Relaxed structures: Pnma Ru4Si3(001) on Fm-3m CaF2(110)

1 cell of Ru4Si3(001) on 1 of CaF2(110), with [010] along [1-10]; the film is strained by +4.9% and −4.2% in the plane and +0.5% along its normal. The learned potential PET-MAD placed the film on the substrate, for up to three pairs of terminations. DFT then relaxed up to 6 Å on each side of the interface, with the rest of the substrate held and the rest of the film rigid, and the same atoms of each slab alone.

The interface (10 Ca, 20 F, 16 Ru and 12 Si atoms), relaxed in r2SCAN+rVV10:
58
Lattice="3.8374 0 0 0 5.4269 0 0 0 50.4" pbc="T T F"
F 0.003 1.426 7.555
F 0.003 4 7.563
Ca 1.921 2.713 7.743
Ca 0.001 0 9.414
F 1.921 1.349 9.517
F 1.921 4.078 9.519
F 0.001 1.355 11.401
Ca 1.919 2.713 11.437
F 0.001 4.071 11.402
Ca 0 0 13.331
F 1.919 1.357 13.331
F 1.919 4.07 13.331
F 0 1.357 15.249
Ca 1.919 2.713 15.249
F 0 4.07 15.249
Ca 0 0 17.168
F 1.919 1.357 17.168
F 1.919 4.07 17.168
F 0 1.357 19.087
Ca 1.919 2.713 19.087
F 0 4.07 19.087
Ca 0.001 0.01 20.991
F 1.919 1.362 20.988
F 1.919 4.076 21.012
F 0.001 1.386 22.861
Ca 1.92 2.719 22.928
F 0.001 4.085 22.941
F 1.92 1.252 24.656
Ca 0.002 0.02 24.772
F 1.92 4.047 24.957
Si 1.922 1.418 27.107
Ru 1.922 3.876 27.192
Ru 0.003 0.456 27.989
Si 0.003 3.585 28.642
Ru 1.922 2.163 29.35
Ru 1.922 4.856 29.799
Si 0.003 0.824 30.403
Ru 0.004 3.153 31.071
Ru 1.922 1.227 31.994
Si 1.922 4.108 32.092
Si 0.004 2.03 33.265
Ru 0.004 4.946 33.392
Ru 1.922 3.023 34.314
Si 1.922 0.51 34.439
Si 0.003 3.9 35.625
Ru 0.002 1.351 35.722
Ru 1.921 4.849 36.625
Si 1.921 1.832 37.209
Ru 0.003 3.154 37.926
Ru 0.001 0.44 38.374
Si 1.921 4.55 39.11
Ru 1.921 2.136 39.644
Ru 0 4.047 40.523
Si 0.002 1.233 40.671
Ru 1.921 0.325 41.899
Si 1.92 3.262 41.908
Ru 0 2.284 42.85
Si 0.002 4.744 42.929

The strained slab of Pnma Ru4Si3(001) alone (16 Ru and 12 Si atoms), relaxed in r2SCAN+rVV10:
28
Lattice="3.8374 0 0 0 5.4269 0 0 0 30.24" pbc="T T F"
Si 1.927 1.475 7.172
Ru 1.927 3.982 7.325
Ru 0.008 0.502 8.102
Si 0.008 3.599 8.725
Ru 1.927 2.218 9.433
Ru 1.927 4.913 9.9
Si 0.008 0.872 10.503
Ru 0.008 3.213 11.16
Ru 1.926 1.275 12.084
Si 1.927 4.154 12.191
Si 0.008 2.085 13.358
Ru 0.008 5.001 13.484
Ru 1.926 3.077 14.407
Si 1.926 0.565 14.532
Si 0.006 3.954 15.718
Ru 0.006 1.406 15.815
Ru 1.925 4.903 16.718
Si 1.925 1.886 17.302
Ru 0.007 3.208 18.019
Ru 0.005 0.495 18.467
Si 1.925 4.605 19.203
Ru 1.925 2.191 19.737
Ru 0.004 4.102 20.616
Si 0.006 1.288 20.764
Ru 1.925 0.38 21.992
Si 1.923 3.316 22.001
Ru 0.004 2.339 22.943
Si 0.006 4.799 23.022

The interface (10 Ca, 20 F, 16 Ru and 12 Si atoms), relaxed in r2SCAN+rVV10:
58
Lattice="3.8374 0 0 0 5.4269 0 0 0 50.4" pbc="T T F"
F 0.003 1.426 7.572
F 0.003 4 7.58
Ca 1.921 2.713 7.76
Ca 0.001 0 9.431
F 1.921 1.349 9.534
F 1.921 4.078 9.536
F 0.001 1.355 11.418
F 0.001 4.071 11.419
Ca 1.919 2.713 11.454
Ca 0 0 13.348
F 1.919 1.357 13.348
F 1.919 4.07 13.348
F 0 1.357 15.266
Ca 1.919 2.713 15.266
F 0 4.07 15.266
Ca 0 0 17.185
F 1.919 1.357 17.185
F 1.919 4.07 17.185
F 0 1.357 19.104
Ca 1.919 2.713 19.104
F 0 4.07 19.104
Ca 0 0.016 21.006
F 1.919 1.369 21.007
F 1.919 4.084 21.024
F 0 1.399 22.879
Ca 1.919 2.735 22.94
F 0 4.101 22.952
F 1.919 1.287 24.689
Ca 0 0.048 24.782
F 1.919 4.1 24.928
Ru 1.919 3.782 27.146
Si 1.919 1.378 27.184
Ru 0 0.382 28.131
Si 0 2.889 28.213
Si 1.919 4.835 29.373
Ru 1.919 2.111 29.541
Ru 0 4.016 30.446
Si 0 1.639 31.027
Ru 1.918 0.282 31.701
Ru 1.92 3.01 32.187
Si 0 4.335 32.897
Ru 3.835 1.316 33.489
Ru 1.917 4.811 34.389
Si 1.917 2.26 34.492
Si 3.836 0.223 35.674
Ru 3.836 3.139 35.8
Ru 1.917 1.215 36.723
Si 1.917 4.129 36.848
Si 3.834 2.092 38.033
Ru 3.834 4.971 38.13
Ru 1.915 3.036 39.037
Si 1.917 5.415 39.671
Ru 3.836 1.347 40.311
Ru 3.836 4.054 40.729
Si 1.917 2.699 41.532
Ru 1.916 0.314 42.097
Ru 3.833 2.3 42.867
Si 3.834 4.773 43.001

The strained slab of Pnma Ru4Si3(001) alone (16 Ru and 12 Si atoms), relaxed in r2SCAN+rVV10:
28
Lattice="3.8374 0 0 0 5.4269 0 0 0 30.24" pbc="T T F"
Si 1.917 1.433 7.147
Ru 1.917 3.938 7.246
Ru 3.836 0.415 8.135
Si 3.836 2.933 8.222
Si 1.917 4.97 9.447
Ru 1.917 2.145 9.552
Ru 3.836 4.068 10.467
Si 3.836 1.703 11.05
Ru 1.917 0.345 11.741
Ru 1.918 3.061 12.216
Si 3.837 4.386 12.926
Ru 3.834 1.367 13.517
Ru 1.916 4.862 14.417
Si 1.916 2.311 14.521
Si 3.834 0.274 15.702
Ru 3.835 3.19 15.828
Ru 1.916 1.266 16.751
Si 1.915 4.18 16.876
Si 3.833 2.143 18.062
Ru 3.833 5.022 18.158
Ru 1.914 3.087 19.066
Si 1.916 0.04 19.699
Ru 3.834 1.399 20.34
Ru 3.835 4.105 20.757
Si 1.916 2.751 21.56
Ru 1.915 0.365 22.126
Ru 3.832 2.351 22.896
Si 3.833 4.824 23.03

The interface (10 Ca, 20 F, 16 Ru and 12 Si atoms), relaxed in r2SCAN+rVV10:
58
Lattice="3.8374 0 0 0 5.4269 0 0 0 50.4" pbc="T T F"
F 0.003 1.426 7.653
F 0.003 4 7.661
Ca 1.921 2.713 7.841
Ca 0.001 0 9.512
F 1.921 1.349 9.616
F 1.921 4.078 9.617
F 0.001 1.355 11.499
Ca 1.919 2.713 11.535
F 0.001 4.071 11.5
Ca 0 0 13.429
F 1.919 1.357 13.429
F 1.919 4.07 13.429
F 0 1.357 15.348
Ca 1.919 2.713 15.348
F 0 4.07 15.348
Ca 0 0 17.266
F 1.919 1.357 17.266
F 1.919 4.07 17.266
F 0 1.357 19.185
Ca 1.919 2.713 19.185
F 0 4.07 19.185
Ca 0 0.014 21.089
F 1.919 1.365 21.085
F 1.919 4.082 21.104
F 0 1.4 22.955
Ca 1.918 2.729 23.023
F 0 4.102 23.038
F 1.918 1.258 24.745
Ca 3.837 0.046 24.862
F 1.918 4.086 25.004
Ru 1.918 3.764 27.225
Si 1.918 1.325 27.348
Ru 3.836 0.27 28.414
Si 3.836 3.108 28.397
Ru 1.918 2.123 29.546
Si 1.918 4.61 29.523
Si 3.837 1.219 30.732
Ru 3.836 3.861 30.818
Ru 1.918 0.324 31.756
Si 1.917 3.392 32.331
Ru 3.835 2.046 33.028
Ru 0.001 4.76 33.48
Si 1.919 0.658 34.19
Ru 1.917 3.066 34.782
Ru 3.836 1.134 35.682
Si 3.836 4.01 35.785
Si 1.917 1.972 36.967
Ru 1.917 4.889 37.093
Ru 3.835 2.965 38.016
Si 3.835 0.452 38.141
Si 1.915 3.878 39.301
Ru 1.915 1.302 39.419
Ru 3.833 4.82 40.314
Si 3.834 1.956 40.688
Ru 1.914 3.186 41.599
Ru 1.921 0.446 42.064
Si 3.833 4.276 42.719
Ru 3.836 1.761 42.988

The strained slab of Pnma Ru4Si3(001) alone (16 Ru and 12 Si atoms), relaxed in r2SCAN+rVV10:
28
Lattice="3.8374 0 0 0 5.4269 0 0 0 28.8" pbc="T T F"
Si 1.916 1.384 6.522
Ru 1.916 3.957 6.506
Si 3.835 3.173 7.606
Ru 3.835 0.338 7.664
Ru 1.917 2.193 8.749
Si 1.917 4.714 8.786
Si 3.836 1.303 9.945
Ru 3.835 3.932 10.053
Ru 1.917 0.408 10.987
Si 1.916 3.473 11.566
Ru 3.834 2.123 12.259
Ru 0 4.837 12.71
Si 1.918 0.736 13.421
Ru 1.916 3.143 14.012
Ru 3.835 1.211 14.913
Si 3.835 4.088 15.016
Si 1.916 2.05 16.197
Ru 1.916 4.966 16.323
Ru 3.835 3.042 17.246
Si 3.834 0.53 17.371
Si 1.915 3.956 18.531
Ru 1.914 1.379 18.649
Ru 3.832 4.897 19.544
Si 3.833 2.033 19.918
Ru 1.913 3.264 20.83
Ru 1.92 0.524 21.295
Si 3.832 4.354 21.949
Ru 3.835 1.838 22.219
